Relaxed point defects in ErGaS3 (Ama2)

Each is one defect in a periodic cell, named by the atoms that it adds and removes. Nearby atoms may have rearranged, and its site needn't be the most stable one. Unless it was free, the lattice is the bulk crystal's, which may come from another functional.

S in place of one Er atom (Er9Ga10S31, charge -5), relaxed in r2SCAN+rVV10:
50
Lattice="-7.6612 0 6.2777 0 -10.3234 3.1389 11.4919 0 6.2777" pbc="T T T"
S 0.905 -2.15 1.284
Ga -2.944 -2.351 3.548
Ga 4.78 -2.355 3.495
Ga 0.87 -2.295 3.534
S -0.828 -7.886 4.441
S 0.773 -4.352 4.383
S 4.913 -4.427 4.434
S 6.731 -1.417 4.371
S 2.866 -1.505 4.475
S -1.077 -1.363 4.461
S -2.976 -4.446 4.567
S 2.714 -6.45 5.339
Er 2.809 -3.929 6.121
Ga 2.852 -8.497 6.173
Er -0.954 -3.6 6.196
Er 6.623 -3.468 6.241
Er -4.818 -3.55 6.402
Ga -1.05 -7.831 6.61
Ga -4.913 -7.766 6.714
Ga 6.671 -7.794 6.734
S -2.971 -8.803 7.503
S 0.958 -2.38 7.509
S -2.832 -2.293 7.545
S 4.667 -2.34 7.535
S 0.921 -8.785 7.557
S 4.771 -8.732 7.641
S 8.621 -8.731 7.577
S 8.561 -2.217 7.587
S 10.491 -5.691 7.658
S -4.808 -5.751 7.791
S -1.089 -5.792 7.75
S 6.676 -5.697 7.777
S 2.837 -5.305 8.339
Er 0.91 -6.731 9.292
Er 8.785 -6.764 9.433
Er 4.701 -6.726 9.403
Er -3.355 -7.143 9.682
Ga 0.925 -2.509 9.732
Ga 4.746 -2.487 9.761
S -4.335 -9.472 10.549
S 2.821 -1.519 10.637
S 2.785 -7.961 10.728
S 6.72 -7.808 10.736
S 6.613 -1.491 10.717
S -1.005 -7.796 10.794
S 0.881 -4.486 10.944
S 4.803 -4.478 10.98
Er 2.831 -3.488 12.566
Ga 2.945 -7.763 12.969
S 4.746 -8.89 13.689

S in place of one Er atom (Er9Ga10S31, charge -2, atomic moments summing to 0.7 μB), loosely relaxed in r2SCAN+rVV10:
50
Lattice="-7.6612 0 6.2777 0 -10.3234 3.1389 11.4919 0 6.2777" pbc="T T T"
S 0.936 -2.257 1.349
Ga 4.754 -2.439 3.548
Ga 0.918 -2.459 3.582
Ga -2.908 -2.399 3.564
S -0.741 -7.911 4.406
S 2.854 -1.435 4.426
S -4.815 -1.476 4.496
S -1.001 -1.453 4.465
S 6.652 -1.441 4.456
S -2.924 -4.489 4.595
S 0.924 -4.469 4.647
S 4.764 -4.519 4.591
S 2.45 -7.275 4.685
Er 2.812 -3.473 6.221
Er -4.824 -3.583 6.334
Er -0.97 -3.543 6.253
Er 6.636 -3.485 6.287
Ga -0.977 -7.82 6.563
Ga -4.861 -7.846 6.654
Ga 6.707 -7.767 6.713
Ga 2.784 -7.754 6.889
S -2.851 -8.818 7.416
S 8.613 -8.76 7.558
S 4.739 -8.734 7.573
S -2.9 -2.28 7.606
S 0.911 -2.263 7.618
S 4.733 -2.247 7.623
S 8.563 -2.242 7.614
S 0.902 -8.781 7.658
S -4.897 -5.803 7.692
S 10.552 -5.729 7.685
S -1.057 -5.782 7.776
S 6.706 -5.719 7.795
S 2.817 -5.659 7.881
Er -3.122 -6.906 9.306
Er 8.831 -6.776 9.424
Er 0.845 -6.748 9.458
Er 4.799 -6.743 9.465
Ga 0.913 -2.387 9.839
Ga 4.744 -2.36 9.852
S -4.753 -8.984 10.013
S 2.827 -7.93 10.748
S 6.763 -7.927 10.684
S -1.102 -7.93 10.775
S 2.815 -1.45 10.759
S 0.9 -4.464 10.905
S 4.738 -4.457 10.883
Er 2.836 -3.521 12.61
Ga 2.951 -7.791 13.006
S 4.791 -8.974 13.675

S in place of one Ga atom (Er10Ga9S31, charge +3), relaxed in r2SCAN+rVV10:
50
Lattice="-7.6612 0 6.2777 0 -10.3234 3.1389 11.4919 0 6.2777" pbc="T T T"
S 0.96 -2.318 1.569
Er 0.975 -6.94 2.995
Ga -3.147 -2.579 3.427
S 0.969 -2.457 3.588
S -0.673 -1.525 4.317
S 2.602 -1.512 4.31
S 2.847 -7.873 4.541
S -0.915 -7.827 4.539
S 0.974 -4.385 4.464
S -4.817 -1.495 4.524
S 6.701 -1.444 4.46
S -2.789 -4.493 4.595
S 4.717 -4.454 4.6
Er -4.73 -3.658 6.244
Er 6.665 -3.507 6.315
Er -0.945 -3.534 6.392
Er 2.904 -3.519 6.433
Ga -4.734 -7.981 6.667
Ga 6.681 -7.926 6.712
Ga -0.932 -7.865 6.753
Ga 2.867 -7.861 6.759
S -2.892 -2.188 7.529
S -2.816 -8.876 7.631
S 4.753 -8.858 7.633
S 8.614 -8.874 7.604
S 0.962 -8.806 7.649
S 0.961 -2.217 7.618
S 4.776 -2.187 7.623
S 8.625 -2.193 7.577
S -4.739 -5.849 7.724
S 10.548 -5.841 7.715
S 2.857 -5.752 7.81
S 6.682 -5.797 7.752
S -0.934 -5.747 7.81
Er 8.62 -6.862 9.377
Er -2.854 -6.84 9.457
Er 0.969 -6.836 9.507
Er 4.798 -6.83 9.46
Ga -2.604 -2.563 9.678
Ga 0.983 -2.375 9.853
Ga 4.729 -2.378 9.855
S 2.894 -8.113 10.732
S 6.735 -8.071 10.733
S -0.97 -8.076 10.773
S 2.871 -1.463 10.847
S 0.891 -4.487 10.888
S 4.778 -4.485 10.914
Er 2.777 -3.636 12.519
Ga 2.864 -7.973 12.939
S 4.813 -8.924 13.824

S in place of one Ga atom (Er10Ga9S31, charge +1), loosely relaxed in r2SCAN+rVV10:
50
Lattice="-7.6612 0 6.2777 0 -10.3234 3.1389 11.4919 0 6.2777" pbc="T T T"
S 1.036 -2.248 1.516
Er 0.957 -6.83 3.048
Ga 4.979 -2.549 3.523
Ga -3.019 -2.447 3.59
S 1.101 -2.255 3.555
S 1.015 -4.233 4.396
S 3.111 -1.504 4.397
S -0.919 -7.914 4.502
S 2.843 -7.913 4.497
S -4.906 -1.498 4.534
S -1.249 -1.468 4.523
S 6.773 -1.504 4.469
S -2.901 -4.574 4.6
S 4.828 -4.573 4.638
Er -4.734 -3.597 6.245
Er -0.99 -3.465 6.239
Er 2.942 -3.514 6.321
Er 6.714 -3.532 6.317
Ga -4.781 -7.909 6.663
Ga -0.952 -7.903 6.727
Ga 2.866 -7.907 6.722
Ga 6.692 -7.908 6.683
S 0.959 -8.886 7.607
S 8.614 -8.857 7.586
S -2.885 -8.844 7.592
S 4.782 -8.849 7.609
S -2.877 -2.309 7.608
S 0.979 -2.346 7.608
S 4.798 -2.271 7.64
S 8.6 -2.287 7.645
S -4.779 -5.809 7.731
S -0.933 -5.79 7.737
S 2.853 -5.796 7.748
S 10.51 -5.806 7.737
S 6.689 -5.818 7.754
Er 8.6 -6.853 9.413
Er -2.855 -6.824 9.405
Er 0.95 -6.836 9.429
Er 4.778 -6.812 9.43
Ga 0.993 -2.458 9.84
Ga 4.731 -2.454 9.867
S -0.966 -8.072 10.741
S 2.871 -8.074 10.734
S 6.688 -8.084 10.728
S 2.863 -1.49 10.795
S 0.974 -4.547 10.92
S 4.75 -4.542 10.948
Er 2.811 -3.544 12.586
Ga 2.852 -7.908 12.947
S 4.782 -8.839 13.86

S in place of one Ga atom (Er10Ga9S31, charge +2, atomic moments summing to 0.6 μB), loosely relaxed in r2SCAN+rVV10:
50
Lattice="-7.6612 0 6.2777 0 -10.3234 3.1389 11.4919 0 6.2777" pbc="T T T"
S 1.139 -2.281 1.483
Er 0.966 -6.884 3.026
S 1.219 -2.348 3.507
Ga -3.027 -2.366 3.587
S 2.931 -1.495 4.287
S 1.034 -4.288 4.401
S -0.923 -7.862 4.524
S 2.841 -7.929 4.517
S -2.802 -4.507 4.544
S 6.709 -1.488 4.451
S 4.779 -4.522 4.623
S -4.919 -1.495 4.561
S -1.275 -1.312 4.608
Er -4.712 -3.697 6.173
Er -0.969 -3.495 6.303
Er 6.704 -3.513 6.337
Er 2.925 -3.566 6.39
Ga -4.781 -7.954 6.668
Ga -0.941 -7.883 6.743
Ga 2.863 -7.91 6.737
Ga 6.685 -7.933 6.698
S -2.905 -2.279 7.544
S -2.861 -8.855 7.619
S 0.953 -8.856 7.631
S 4.764 -8.877 7.623
S 8.613 -8.864 7.603
S 0.982 -2.301 7.607
S 4.774 -2.232 7.617
S 8.624 -2.245 7.648
S -4.754 -5.842 7.734
S 6.662 -5.825 7.746
S 10.535 -5.821 7.712
S -0.937 -5.775 7.784
S 2.856 -5.797 7.78
Er -2.86 -6.837 9.449
Er 8.611 -6.832 9.386
Er 4.782 -6.851 9.453
Er 0.957 -6.83 9.477
Ga -2.681 -2.566 9.724
Ga 0.971 -2.431 9.847
Ga 4.718 -2.43 9.849
S 2.87 -8.117 10.732
S 6.724 -8.073 10.733
S -0.966 -8.089 10.755
S 2.853 -1.48 10.802
S 0.95 -4.514 10.932
S 4.739 -4.531 10.91
Er 2.819 -3.549 12.582
Ga 2.852 -7.936 12.939
S 4.784 -8.886 13.846

Er in place of one S atom (Er11Ga10S29, charge +1), loosely relaxed in r2SCAN+rVV10:
50
Lattice="-7.6612 0 6.2777 0 -10.3234 3.1389 11.4919 0 6.2777" pbc="T T T"
S 0.97 -2.258 1.28
Er 0.939 -6.914 3.183
Ga 0.946 -2.492 3.479
Ga 4.882 -2.357 3.492
Ga -2.977 -2.342 3.534
S 2.775 -1.381 4.437
S -2.824 -4.42 4.533
S -4.84 -1.454 4.497
S -0.865 -1.383 4.463
S 6.723 -1.39 4.458
S 0.943 -4.487 4.593
S 4.763 -4.394 4.562
S 2.858 -7.854 4.674
S -0.988 -7.787 4.691
Er -4.78 -3.577 6.267
Er -0.979 -3.565 6.29
Er 2.882 -3.526 6.262
Er 6.698 -3.462 6.294
Ga 6.815 -7.986 6.562
Ga -4.821 -7.836 6.689
Ga -0.826 -8.183 7.006
Ga 2.694 -8.226 6.969
S 8.693 -8.879 7.525
S 4.956 -8.848 7.521
S 0.948 -2.031 7.511
S 10.55 -5.853 7.642
S 6.771 -5.835 7.573
S -2.886 -2.196 7.564
S 4.77 -2.232 7.589
S 8.65 -2.216 7.602
S -3.035 -8.832 7.66
S 2.9 -5.694 7.732
S -4.816 -5.773 7.822
S -1.059 -5.687 7.831
Er 0.957 -9.962 8.914
Er 4.827 -6.805 9.238
Er 0.963 -6.492 9.25
Er -2.922 -6.862 9.448
Er 8.666 -6.849 9.389
Ga 4.782 -2.439 9.815
Ga 0.979 -2.265 9.807
S -0.776 -8.21 10.527
S 2.764 -8.157 10.51
S 6.679 -7.895 10.737
S 2.9 -1.453 10.741
S 4.789 -4.537 10.848
S 0.936 -4.401 10.815
Er 2.883 -3.538 12.555
Ga 2.886 -7.944 12.824
S 4.76 -8.843 13.787

Er in place of one S atom (Er11Ga10S29, charge +3), loosely relaxed in r2SCAN+rVV10:
50
Lattice="-7.6612 0 6.2777 0 -10.3234 3.1389 11.4919 0 6.2777" pbc="T T T"
S 1.013 -2.223 1.323
Er 0.956 -6.811 3.13
Ga 0.977 -2.459 3.514
Ga 4.929 -2.355 3.547
Ga -2.946 -2.306 3.574
S -1.03 -8.082 4.395
S -4.811 -1.434 4.53
S 2.828 -1.428 4.52
S 6.748 -1.362 4.514
S -0.78 -1.299 4.541
S 2.807 -7.877 4.629
S 0.938 -4.488 4.608
S -2.787 -4.415 4.554
S 4.851 -4.432 4.566
Er 2.941 -3.637 6.268
Er -4.77 -3.547 6.284
Er -0.962 -3.472 6.273
Ga -1.582 -7.581 6.419
Er 6.74 -3.413 6.362
Ga 6.739 -8.061 6.524
Ga -4.921 -7.819 6.662
Ga 2.56 -8.219 6.935
S 4.843 -8.878 7.49
S 8.643 -8.879 7.51
S 6.704 -5.88 7.495
S -3.019 -8.817 7.571
S 10.571 -5.838 7.583
S -2.852 -2.217 7.619
S 4.755 -2.245 7.607
S 1.016 -2.147 7.607
S -0.952 -5.833 7.703
S 8.7 -2.181 7.653
S -4.751 -5.787 7.823
S 2.854 -5.776 7.77
Er 1.171 -10.202 9.247
Er 4.836 -6.824 9.234
Er 8.613 -6.725 9.233
Er 1.017 -6.518 9.409
Er -2.925 -6.875 9.527
Ga 4.802 -2.428 9.834
Ga 1.018 -2.245 9.915
S -0.775 -8.313 10.458
S 2.804 -8.225 10.544
S 6.74 -7.832 10.725
S 2.941 -1.406 10.785
S 4.809 -4.527 10.855
S 0.951 -4.39 10.872
Er 2.931 -3.474 12.575
Ga 2.865 -7.967 12.86
S 4.747 -8.853 13.819

Er in place of one S atom (Er11Ga10S29, charge +5), relaxed in r2SCAN+rVV10:
50
Lattice="-7.6612 0 6.2777 0 -10.3234 3.1389 11.4919 0 6.2777" pbc="T T T"
S 0.999 -2.136 1.414
Er 0.936 -6.711 3.03
Ga 0.965 -2.371 3.604
Ga 4.941 -2.389 3.584
Ga -3.084 -2.339 3.579
S -0.967 -8.115 4.305
S 2.873 -8.144 4.319
S 0.931 -4.471 4.603
S 4.837 -4.476 4.597
S -2.87 -4.42 4.568
S -4.88 -1.395 4.564
S 6.699 -1.353 4.6
S -0.791 -1.286 4.689
S 2.788 -1.349 4.651
Ga -1.588 -7.661 6.308
Ga 3.474 -7.676 6.326
Er 2.921 -3.61 6.25
Er -4.825 -3.453 6.337
Er -1.021 -3.54 6.272
Er 1.018 -0.135 6.416
Ga 6.864 -7.983 6.503
Er 6.702 -3.376 6.457
Ga -4.934 -7.871 6.57
S 4.951 -8.862 7.444
S 8.676 -8.905 7.477
S -3.024 -8.848 7.485
S -0.855 -5.951 7.63
S 2.776 -5.972 7.633
S 6.672 -5.874 7.551
S 10.533 -5.851 7.559
S -4.754 -5.801 7.692
S 0.963 -2.356 7.745
S 4.673 -2.269 7.667
S -2.855 -2.226 7.669
S 8.657 -2.081 7.695
Er 8.62 -6.752 9.246
Er -2.882 -6.815 9.306
Er 4.837 -6.772 9.368
Er 0.974 -6.452 9.56
Ga 4.738 -2.413 9.893
Ga 0.984 -2.233 10.048
S -0.786 -8.269 10.461
S 2.758 -8.251 10.472
S 6.734 -7.994 10.635
S 4.743 -4.517 10.911
S 2.906 -1.371 10.861
S 0.94 -4.366 11.01
Er 2.92 -3.401 12.697
Ga 2.873 -7.975 12.806
S 4.737 -8.84 13.785

Er in place of one S atom (Er11Ga10S29, charge -1), loosely relaxed in r2SCAN+rVV10:
50
Lattice="-7.6612 0 6.2777 0 -10.3234 3.1389 11.4919 0 6.2777" pbc="T T T"
S 0.957 -2.318 1.331
Er 0.945 -6.911 3.173
Ga 0.957 -2.524 3.535
Ga 4.853 -2.264 3.495
Ga -2.963 -2.221 3.526
S -2.818 -4.387 4.531
S 4.736 -4.392 4.52
S -4.926 -1.48 4.488
S -0.821 -1.418 4.511
S 2.774 -1.443 4.488
S 6.761 -1.423 4.461
S 2.853 -7.889 4.64
S 0.931 -4.539 4.618
S -0.982 -7.818 4.661
Er -4.786 -3.566 6.232
Er 6.702 -3.51 6.226
Er 2.866 -3.567 6.27
Er -0.971 -3.533 6.309
Ga 6.811 -8.005 6.598
Ga -4.809 -7.847 6.715
Ga 2.678 -8.276 6.946
Ga -0.821 -8.199 6.993
S 4.952 -8.902 7.535
S 8.618 -2.3 7.546
S -2.906 -2.212 7.533
S 0.972 -2.072 7.537
S 8.705 -8.858 7.578
S 6.747 -5.863 7.601
S 4.775 -2.315 7.59
S -3.035 -8.86 7.681
S 2.907 -5.771 7.707
S 10.557 -5.842 7.662
S -4.794 -5.781 7.81
S -1.058 -5.72 7.795
Er 0.965 -9.963 8.821
Er 0.951 -6.601 9.221
Er 4.803 -6.863 9.259
Er 8.67 -6.773 9.42
Er -2.898 -6.852 9.468
Ga 4.762 -2.497 9.811
Ga 0.992 -2.325 9.823
S -0.797 -8.214 10.576
S 2.763 -8.173 10.555
S 2.912 -1.491 10.737
S 6.705 -7.907 10.758
S 4.784 -4.598 10.846
S 0.948 -4.479 10.786
Er 2.854 -3.538 12.525
Ga 2.885 -7.929 12.85
S 4.762 -8.845 13.804

Er in place of one S atom (Er11Ga10S29, charge -3), loosely relaxed in r2SCAN+rVV10:
50
Lattice="-7.6612 0 6.2777 0 -10.3234 3.1389 11.4919 0 6.2777" pbc="T T T"
S 0.927 -2.262 1.247
Er 0.959 -6.654 3.236
Ga 0.961 -1.637 3.505
Ga 4.937 -2.422 3.604
Ga -3.054 -2.348 3.592
S 0.944 -4.196 4.4
S 6.861 -1.493 4.459
S 2.842 -7.819 4.583
S -0.938 -7.742 4.644
S -2.952 -4.484 4.55
S 4.843 -4.545 4.582
S -1.358 -1.4 4.732
S 3.328 -1.403 4.8
Er -0.948 -3.579 6.175
Er 2.84 -3.593 6.167
Er -4.819 -3.483 6.316
Er 6.718 -3.533 6.267
Ga 6.803 -7.954 6.553
Ga -4.839 -7.799 6.698
Ga 2.615 -8.503 6.862
Ga -0.735 -8.392 6.931
S 4.991 -8.875 7.492
S 8.697 -8.843 7.523
S 0.958 -2.139 7.491
S -3.057 -8.844 7.581
S 6.762 -5.852 7.645
S 8.607 -2.282 7.634
S -1.036 -5.756 7.747
S 2.894 -5.787 7.676
S 10.508 -5.812 7.694
S 4.776 -2.452 7.663
S -2.858 -2.328 7.671
S -4.778 -5.732 7.774
Er 0.979 -10.074 8.715
Er 4.738 -6.891 9.217
Er 0.954 -6.647 9.165
Er -2.877 -6.908 9.381
Er 8.656 -6.851 9.423
Ga 1.016 -2.445 9.762
Ga 4.746 -2.611 9.866
S 2.747 -8.191 10.536
S -0.801 -8.212 10.559
S 6.65 -7.949 10.74
S 2.884 -1.533 10.693
S 0.985 -4.535 10.849
S 6.521 -1.489 10.752
S 4.776 -4.668 10.936
Er 2.878 -3.518 12.579
Ga 2.907 -7.887 12.827
S 4.761 -8.726 13.888

Er in place of one S atom (Er11Ga10S29, charge +2, atomic moments summing to 0.7 μB), loosely relaxed in r2SCAN+rVV10:
50
Lattice="-7.6612 0 6.2777 0 -10.3234 3.1389 11.4919 0 6.2777" pbc="T T T"
S 0.985 -2.237 1.299
Er 0.942 -6.875 3.107
Ga 0.956 -2.476 3.494
Ga -2.983 -2.326 3.547
Ga 4.892 -2.346 3.522
S -2.826 -4.415 4.535
S -4.841 -1.439 4.512
S -0.847 -1.361 4.491
S 2.778 -1.38 4.48
S 6.71 -1.361 4.503
S -0.964 -7.856 4.594
S 2.829 -7.93 4.586
S 0.942 -4.487 4.594
S 4.781 -4.404 4.568
Er -4.784 -3.557 6.272
Er 2.893 -3.553 6.261
Er -0.987 -3.547 6.278
Er 6.695 -3.444 6.332
Ga 6.771 -8.008 6.569
Ga -4.779 -7.859 6.653
Ga 2.661 -8.109 6.866
Ga -0.862 -8.014 6.874
S 4.861 -8.856 7.501
S 8.667 -8.889 7.518
S -2.95 -8.836 7.637
S 6.741 -5.856 7.565
S 10.535 -5.861 7.598
S -2.875 -2.213 7.591
S 4.746 -2.246 7.61
S 8.652 -2.193 7.621
S 0.955 -2.061 7.551
S 2.856 -5.762 7.725
S -4.772 -5.792 7.782
S -0.998 -5.735 7.807
Er 0.978 -10.075 9.068
Er 4.834 -6.818 9.26
Er 8.659 -6.822 9.359
Er 0.967 -6.47 9.361
Er -2.921 -6.855 9.45
Ga 4.775 -2.427 9.836
Ga 0.975 -2.218 9.862
S -0.788 -8.238 10.52
S 2.759 -8.207 10.493
S 6.704 -7.94 10.703
S 0.933 -4.364 10.849
S 2.907 -1.422 10.774
S 4.781 -4.537 10.853
Er 2.894 -3.504 12.58
Ga 2.877 -7.973 12.823
S 4.784 -8.847 13.757

Er in place of one S atom (Er11Ga10S29, charge +4, atomic moments summing to 0.5 μB), relaxed in r2SCAN+rVV10:
50
Lattice="-7.6612 0 6.2777 0 -10.3234 3.1389 11.4919 0 6.2777" pbc="T T T"
S 0.999 -2.184 1.36
Er 0.949 -6.771 3.078
Ga 0.962 -2.418 3.549
Ga 4.928 -2.354 3.558
Ga -3.003 -2.311 3.579
S -0.991 -8.094 4.367
S 2.841 -8.054 4.447
S -4.844 -1.413 4.546
S 0.934 -4.48 4.602
S -2.826 -4.415 4.563
S 4.832 -4.433 4.582
S 2.805 -1.381 4.563
S 6.719 -1.353 4.562
S -0.804 -1.299 4.598
Er 1.086 -0.002 6.245
Er 2.92 -3.601 6.253
Er -4.804 -3.505 6.306
Er -0.993 -3.503 6.273
Ga -1.571 -7.622 6.384
Er 6.713 -3.398 6.409
Ga 6.794 -8.017 6.512
Ga -4.916 -7.853 6.625
Ga 2.975 -7.978 6.667
S 4.904 -8.881 7.492
S 8.656 -8.892 7.49
S 6.692 -5.881 7.534
S -3.01 -8.826 7.552
S 10.557 -5.853 7.57
S -2.86 -2.22 7.634
S 4.71 -2.248 7.631
S -0.906 -5.881 7.677
S 2.846 -5.853 7.703
S 0.982 -2.219 7.666
S 8.676 -2.145 7.669
S -4.74 -5.801 7.765
Er 8.629 -6.744 9.247
Er 4.85 -6.803 9.321
Er -2.891 -6.835 9.453
Er 1.009 -6.48 9.479
Ga 4.774 -2.415 9.858
Ga 0.991 -2.227 9.976
S -0.767 -8.293 10.458
S 2.781 -8.253 10.499
S 6.752 -7.932 10.687
S 2.921 -1.392 10.817
S 4.775 -4.523 10.875
S 0.935 -4.372 10.927
Er 2.921 -3.446 12.627
Ga 2.866 -7.976 12.825
S 4.739 -8.85 13.795

Er in place of one S atom (Er11Ga10S29, charge -2, atomic moments summing to 0.7 μB), loosely relaxed in r2SCAN+rVV10:
50
Lattice="-7.6612 0 6.2777 0 -10.3234 3.1389 11.4919 0 6.2777" pbc="T T T"
Er 0.951 -6.642 3.245
Ga 0.948 -1.643 3.404
Ga -3.024 -2.356 3.588
Ga 4.914 -2.415 3.616
S 0.93 -4.166 4.391
S -2.946 -4.49 4.542
S 6.847 -1.486 4.458
S -0.943 -7.755 4.642
S 2.847 -7.798 4.605
S 4.85 -4.539 4.59
S -1.363 -1.385 4.785
S 3.293 -1.395 4.832
Er -0.972 -3.608 6.187
Er 2.851 -3.631 6.166
Er -4.81 -3.489 6.306
Er 6.72 -3.524 6.281
Ga 6.813 -7.959 6.557
Ga -4.86 -7.805 6.696
Ga 2.657 -8.446 6.869
Ga -0.777 -8.336 6.943
S -6.74 -2.221 7.438
S 4.997 -8.87 7.505
S 8.699 -8.859 7.53
S 0.952 -2.171 7.478
S -3.068 -8.832 7.589
S 6.775 -5.851 7.635
S 8.63 -2.278 7.637
S 2.884 -5.818 7.696
S 10.508 -5.818 7.683
S 4.772 -2.458 7.653
S -2.866 -2.34 7.686
S -1.015 -5.785 7.76
S -4.792 -5.739 7.779
Er 0.959 -10.137 8.664
Er 4.776 -6.863 9.232
Er 0.961 -6.673 9.214
Er -2.879 -6.893 9.387
Er 8.649 -6.86 9.423
Ga 1.006 -2.427 9.748
Ga 4.766 -2.603 9.856
S -0.817 -8.222 10.568
S 2.801 -8.157 10.581
S 6.659 -7.966 10.742
S 2.885 -1.535 10.672
S 6.555 -1.486 10.74
S 0.972 -4.522 10.829
S 4.788 -4.662 10.931
Er 2.88 -3.533 12.552
Ga 2.897 -7.895 12.85
S 4.741 -8.734 13.895

Ga in place of one S atom (Er10Ga11S29, charge +1), loosely relaxed in r2SCAN+rVV10:
50
Lattice="-7.6612 0 6.2777 0 -10.3234 3.1389 11.4919 0 6.2777" pbc="T T T"
S 0.941 -2.326 1.402
Er 0.941 -6.823 3.176
Ga 0.934 -2.466 3.616
Ga -2.887 -2.434 3.62
Ga 4.802 -2.438 3.579
S 6.783 -1.59 4.281
S 2.842 -8.089 4.533
S -0.967 -8.038 4.526
S -4.816 -1.52 4.497
S 2.851 -1.531 4.54
S 4.778 -4.568 4.647
S -0.946 -1.506 4.578
S -2.836 -4.532 4.694
S 0.938 -4.545 4.729
Er 6.76 -3.423 6.237
Er -0.994 -3.56 6.35
Er 2.95 -3.608 6.275
Er -4.827 -3.544 6.331
Ga -4.808 -7.919 6.733
Ga -1.01 -7.941 6.742
Ga 6.717 -7.907 6.737
Ga 2.905 -7.954 6.751
S -2.9 -8.902 7.649
S 4.814 -8.896 7.637
S 8.622 -8.872 7.624
S -2.887 -2.283 7.628
S 4.773 -2.283 7.585
S 0.949 -8.842 7.698
S 6.684 -5.813 7.747
S 8.64 -2.274 7.679
S -4.773 -5.835 7.815
S -1.011 -5.84 7.789
S 2.887 -5.84 7.773
S 10.544 -5.799 7.756
Ga 0.946 -2.752 9.26
Er 4.819 -6.828 9.444
Er 8.622 -6.804 9.423
Er 0.945 -6.624 9.434
Er -2.905 -6.893 9.472
Ga 4.778 -2.463 9.816
Ga 1.026 -10.114 10.242
S 2.784 -1.615 10.526
S 2.8 -8.092 10.748
S -0.876 -8.12 10.756
S 6.714 -8.034 10.787
S 4.803 -4.565 10.909
S 0.947 -4.617 11.025
Er 2.848 -3.439 12.489
Ga 2.862 -7.889 13.014
S 4.765 -8.864 13.901

Ga in place of one S atom (Er10Ga11S29, charge +3), loosely relaxed in r2SCAN+rVV10:
50
Lattice="-7.6612 0 6.2777 0 -10.3234 3.1389 11.4919 0 6.2777" pbc="T T T"
S 0.988 -2.191 1.34
Er 0.936 -6.766 3.106
Ga 0.957 -2.474 3.53
Ga -2.918 -2.393 3.583
Ga 4.829 -2.436 3.578
S -0.981 -8.181 4.363
S 2.881 -8.17 4.386
S -4.808 -1.458 4.5
S -0.915 -1.471 4.497
S 2.844 -1.496 4.501
S 6.684 -1.423 4.504
S -2.888 -4.524 4.597
S 0.952 -4.547 4.606
S 4.847 -4.548 4.615
Er -0.994 -3.555 6.249
Er 2.907 -3.581 6.247
Ga 0.985 -0.014 6.22
Er -4.81 -3.495 6.283
Ga -1.593 -7.703 6.367
Ga 3.48 -7.696 6.399
Er 6.714 -3.416 6.368
Ga -4.953 -7.88 6.648
Ga 6.824 -7.889 6.632
S -3.042 -8.868 7.548
S 8.657 -8.856 7.542
S 4.938 -8.858 7.563
S -0.868 -5.98 7.635
S -2.852 -2.333 7.64
S 0.96 -2.322 7.626
S 4.719 -2.275 7.625
S 2.779 -5.967 7.652
S -4.82 -5.796 7.724
S 6.691 -5.795 7.671
S 10.541 -5.776 7.707
S 8.639 -2.18 7.656
Er -2.904 -6.782 9.337
Er 8.602 -6.769 9.316
Er 4.824 -6.747 9.417
Er 0.967 -6.581 9.57
Ga 4.771 -2.396 9.852
Ga 0.964 -2.282 9.9
S -0.937 -8.006 10.665
S 2.858 -8.007 10.688
S 6.709 -7.994 10.713
S 2.883 -1.405 10.774
S 4.741 -4.5 10.885
S 0.953 -4.417 10.917
Er 2.889 -3.424 12.617
Ga 2.875 -7.874 12.934
S 4.724 -8.854 13.872

Ga in place of one S atom (Er10Ga11S29, charge +5), loosely relaxed in r2SCAN+rVV10:
50
Lattice="-7.6612 0 6.2777 0 -10.3234 3.1389 11.4919 0 6.2777" pbc="T T T"
S 0.944 -2.267 1.341
Er 0.918 -6.7 3.087
Ga 0.945 -2.4 3.55
Ga 4.776 -2.408 3.574
Ga -2.862 -2.286 3.576
S 2.858 -8.154 4.326
S -1.042 -8.113 4.278
S -4.803 -1.456 4.478
S 6.657 -1.453 4.541
S -0.917 -1.36 4.479
S 2.855 -1.439 4.469
S 4.795 -4.575 4.598
S 0.928 -4.496 4.671
S -2.809 -4.438 4.671
Er 2.928 -3.459 6.185
Ga -1.565 -7.685 6.328
Ga 3.401 -7.649 6.344
Er 6.703 -3.476 6.329
Er -4.793 -3.447 6.3
Er -0.97 -3.348 6.262
Ga 6.746 -8.007 6.582
Ga -4.926 -7.917 6.579
S -3.014 -8.869 7.494
S 4.851 -8.909 7.459
S 6.741 -5.952 7.582
S -0.879 -5.938 7.624
S 10.429 -5.937 7.6
S 8.648 -2.354 7.64
S 4.761 -2.315 7.627
S -2.861 -2.244 7.649
S 2.793 -5.916 7.651
S -4.832 -5.821 7.664
S 0.992 -1.786 7.657
Er -2.958 -6.772 9.241
Er 4.84 -6.819 9.324
Er 0.951 -6.582 9.44
Er 8.58 -6.539 9.467
Ga 4.817 -2.469 9.846
Ga 0.971 -2.245 9.953
S -0.816 -8.36 10.55
S 2.769 -8.326 10.584
S 6.718 -8.032 10.627
S 0.939 -4.445 10.791
S 2.941 -1.472 10.806
S 4.805 -4.599 10.853
Ga 0.984 -9.812 11.139
Er 2.914 -3.52 12.577
Ga 2.951 -7.997 12.908
S 0.993 -9.217 13.413
S 4.775 -8.895 13.862
